Relaxed structures: Im-3m Fe(110) on R-3m CdCl2(0001)

7 cells of Fe(110) on 3 of CdCl2(0001), with [1-10] along [1-210]; the film is strained by −0.1% and −4.9% in the plane and +2.8% along its normal. The learned potential PET-MAD placed the film on the substrate, for up to three pairs of terminations. DFT then relaxed up to 6 Å on each side of the interface, with the rest of the substrate held and the rest of the film rigid, and the same atoms of each slab alone.

The interface (Cd12Cl24Fe42), relaxed in r2SCAN+rVV10:
78
Lattice="3.8401 0 0 -1.9201 9.977 0 0 0 48" pbc="T T F"
Cl 1.917 1.107 7.432
Cl -0.003 4.432 7.432
Cl 1.917 7.758 7.432
Cd 3.838 -0.001 8.875
Cd 1.918 3.325 8.875
Cd -0.002 6.651 8.875
Cl -0.003 2.217 10.311
Cl 1.918 5.542 10.311
Cl -0.003 8.868 10.311
Cl 0 0 13.272
Cl 1.92 3.326 13.272
Cl 0 6.651 13.272
Cd 0 2.217 14.712
Cd 1.92 5.543 14.712
Cd 0 8.868 14.712
Cl 1.92 1.109 16.151
Cl 0 4.434 16.151
Cl 1.92 7.76 16.151
Cl 0 2.217 19.064
Cl 1.92 5.543 19.064
Cl 0 8.868 19.064
Cd 1.92 1.109 20.504
Cd 0 4.434 20.504
Cd 1.92 7.76 20.504
Cl 0 0 21.943
Cl 1.92 3.326 21.943
Cl 0 6.651 21.943
Cl -0.164 4.244 24.844
Cl 1.772 7.959 24.869
Cd -0.154 6.749 25.955
Cl 1.737 0.93 26.293
Cd 1.752 3.405 26.378
Cl 1.752 5.685 27.498
Cd 3.659 0.354 28.229
Cl -0.195 8.14 28.354
Cl -0.193 3.228 28.489
Fe 1.662 0.155 30.535
Fe 1.66 2.957 30.523
Fe 1.664 5.8 30.502
Fe 1.66 8.656 30.497
Fe -0.261 1.534 30.602
Fe -0.26 4.417 30.606
Fe -0.257 7.191 30.568
Fe 3.577 0.1 32.601
Fe 1.658 1.54 32.606
Fe -0.264 2.962 32.614
Fe 1.657 4.386 32.592
Fe -0.265 5.819 32.604
Fe 1.655 7.242 32.575
Fe -0.263 8.666 32.576
Fe 1.653 0.108 34.639
Fe -0.267 1.534 34.649
Fe 1.653 2.962 34.646
Fe -0.268 4.391 34.642
Fe 1.653 5.816 34.639
Fe -0.267 7.239 34.638
Fe 1.653 8.659 34.637
Fe 3.569 0.111 36.697
Fe 1.649 1.536 36.697
Fe -0.271 2.962 36.697
Fe 1.649 4.387 36.697
Fe -0.271 5.812 36.697
Fe 1.649 7.238 36.697
Fe -0.271 8.663 36.697
Fe 1.649 0.111 38.772
Fe -0.271 1.536 38.772
Fe 1.649 2.962 38.772
Fe -0.271 4.387 38.772
Fe 1.649 5.812 38.772
Fe -0.271 7.238 38.772
Fe 1.649 8.663 38.772
Fe 3.569 0.111 40.846
Fe 1.649 1.536 40.846
Fe -0.271 2.962 40.846
Fe 1.649 4.387 40.846
Fe -0.271 5.812 40.846
Fe 1.649 7.238 40.846
Fe -0.271 8.663 40.846

The strained slab of Im-3m Fe(110) alone (Fe42), relaxed in r2SCAN+rVV10:
42
Lattice="3.8401 0 0 -1.9201 9.977 0 0 0 24" pbc="T T F"
Fe 1.474 0.105 6.874
Fe 3.394 1.53 6.874
Fe 1.474 2.955 6.874
Fe -0.446 4.381 6.874
Fe 1.474 5.806 6.874
Fe -0.446 7.231 6.874
Fe 1.474 8.656 6.874
Fe 3.395 0.105 8.91
Fe 1.475 1.53 8.91
Fe -0.446 2.955 8.91
Fe 1.475 4.381 8.91
Fe -0.445 5.806 8.91
Fe 1.475 7.231 8.91
Fe -0.446 8.656 8.91
Fe 1.474 0.105 10.968
Fe 3.395 1.53 10.968
Fe 1.474 2.955 10.968
Fe -0.446 4.381 10.968
Fe 1.474 5.806 10.968
Fe -0.446 7.231 10.968
Fe 1.474 8.656 10.968
Fe 3.395 0.105 13.037
Fe 1.474 1.53 13.037
Fe -0.446 2.955 13.037
Fe 1.474 4.381 13.037
Fe -0.445 5.806 13.037
Fe 1.474 7.231 13.037
Fe -0.446 8.656 13.037
Fe 1.474 0.105 15.112
Fe 3.395 1.53 15.112
Fe 1.474 2.955 15.112
Fe -0.446 4.381 15.112
Fe 1.474 5.806 15.112
Fe -0.446 7.231 15.112
Fe 1.474 8.656 15.112
Fe 3.395 0.105 17.187
Fe 1.474 1.53 17.187
Fe -0.446 2.955 17.187
Fe 1.474 4.381 17.187
Fe -0.445 5.806 17.187
Fe 1.474 7.231 17.187
Fe -0.446 8.656 17.187
